Relaxed crystal structures

Li2MgF4 (Imma), relaxed in r2SCAN:
{"group": "Imma", "cell": {"a": 5.739, "b": 5.928, "c": 8.222}, "sites": [["Li", "4e", 0, 0.25, 0.3657], ["Li", "4d", 0.25, 0.25, 0.75], ["Mg", "4a", 0, 0, 0], ["F", "8h", 0, 0.985, 0.2372], ["F", "8i", 0.231, 0.25, -0.0025]]}

Li2BeF4 (I-42d), relaxed in r2SCAN:
{"group": "I-42d", "cell": {"a": 6.625, "c": 6.254}, "sites": [["Li", "8d", 0.1576, 0.25, 0.125], ["Be", "4b", 0, 0, 0.5], ["F", "16e", 0.3068, 0.4911, 0.1412]]}

Li2BeF4 (Pbam), relaxed in r2SCAN:
{"group": "Pbam", "cell": {"a": 4.74, "b": 8.795, "c": 2.691}, "sites": [["Li", "4g", 0.029, 0.2957, 0], ["Be", "2b", 0, 0, 0.5], ["F", "4g", 0.2109, 0.072, 0], ["F", "4h", 0.1888, 0.8338, 0.5]]}
